Relaxed crystal structures

Na2Cu4S3 (C2/m), relaxed in HSE06:
{"group": "C2/m", "cell": {"a": 15.836, "b": 3.877, "c": 10.348, "beta": 108.01}, "sites": [["Na", "4i", 0.1682, 0, 0.3445], ["Na", "4i", 0.3116, 0, 0.1553], ["Cu", "4i", 0.0963, 0, 0.008], ["Cu", "4i", 0.0944, 0, 0.6001], ["Cu", "4i", 0.4751, 0, 0.8647], ["Cu", "4i", 0.4877, 0, 0.62], ["S", "4i", 0.0285, 0, 0.7751], ["S", "4i", 0.3356, 0, 0.8859], ["S", "4i", 0.354, 0, 0.4552]]}

MgCuAs (Pnma), relaxed in HSE06:
{"group": "Pnma", "cell": {"a": 6.742, "b": 3.965, "c": 7.373}, "sites": [["Mg", "4c", 0.0356, 0.25, 0.6838], ["Cu", "4c", 0.1192, 0.25, 0.0597], ["As", "4c", 0.7476, 0.25, 0.1219]]}

CaMgCu2As2 (P4/nmm), relaxed in HSE06:
{"group": "P4/nmm", "origin": 2, "cell": {"a": 4.101, "c": 12.97}, "sites": [["Cu", "4f", 0.75, 0.25, 0.2687], ["Ca", "2c", 0.25, 0.25, 0.9046], ["Mg", "2c", 0.25, 0.25, 0.4147], ["As", "2c", 0.25, 0.25, 0.1437], ["As", "2c", 0.25, 0.25, 0.6178]]}

CaMg2Cu3As3 (P4/nmm), relaxed in HSE06:
{"group": "P4/nmm", "origin": 2, "cell": {"a": 4.073, "c": 19.172}, "sites": [["Cu", "4f", 0.75, 0.25, 0.1825], ["Cu", "2b", 0.75, 0.25, 0.5], ["Ca", "2c", 0.25, 0.25, 0.9355], ["Mg", "2c", 0.25, 0.25, 0.282], ["Mg", "2c", 0.25, 0.25, 0.6021], ["As", "2c", 0.25, 0.25, 0.0973], ["As", "2c", 0.25, 0.25, 0.7397], ["As", "2c", 0.25, 0.25, 0.4191]]}

MgCu2ZnAs2 (P4mm), relaxed in HSE06:
{"group": "P4mm", "cell": {"a": 3.988, "c": 6.101}, "sites": [["Cu", "2c", 0.5, 0, 0], ["As", "1a", 0, 0, 0.2465], ["Mg", "1a", 0, 0, 0.6725], ["As", "1b", 0.5, 0.5, 0.7253], ["Zn", "1b", 0.5, 0.5, 0.3114]]}

SrMg2Cu3As3 (P4/nmm), relaxed in HSE06:
{"group": "P4/nmm", "origin": 2, "cell": {"a": 4.152, "c": 19.365}, "sites": [["Cu", "4f", 0.75, 0.25, 0.1918], ["Cu", "2b", 0.75, 0.25, 0.5], ["Sr", "2c", 0.25, 0.25, 0.9311], ["Mg", "2c", 0.25, 0.25, 0.2869], ["Mg", "2c", 0.25, 0.25, 0.5982], ["As", "2c", 0.25, 0.25, 0.1091], ["As", "2c", 0.25, 0.25, 0.7339], ["As", "2c", 0.25, 0.25, 0.422]]}

CaMg2Cu3As3 (Amm2), relaxed in HSE06:
{"group": "Amm2", "cell": {"a": 4.038, "b": 11.675, "c": 6.58}, "sites": [["Ca", "2b", 0.5, 0, 0.565], ["Mg", "4e", 0.5, 0.2935, 0.6921], ["Cu", "2a", 0, 0, 0.23], ["Cu", "4d", 0, 0.1241, 0.8701], ["As", "2b", 0.5, 0, 0.0015], ["As", "4d", 0, 0.3267, -0.0086]]}

CaMg2Cu3As3 (R3m), relaxed in HSE06:
{"group": "R3m", "cell": {"a": 4.269, "c": 32.07}, "sites": [["Ca", "3a", 0, 0, 0.2771], ["Mg", "3a", 0, 0, 0.6929], ["Mg", "3a", 0, 0, 0.0863], ["Cu", "3a", 0, 0, 0.4772], ["Cu", "3a", 0, 0, 0.185], ["Cu", "3a", 0, 0, 0.8635], ["As", "3a", 0, 0, 0.0011], ["As", "3a", 0, 0, 0.7792], ["As", "3a", 0, 0, 0.5544]]}
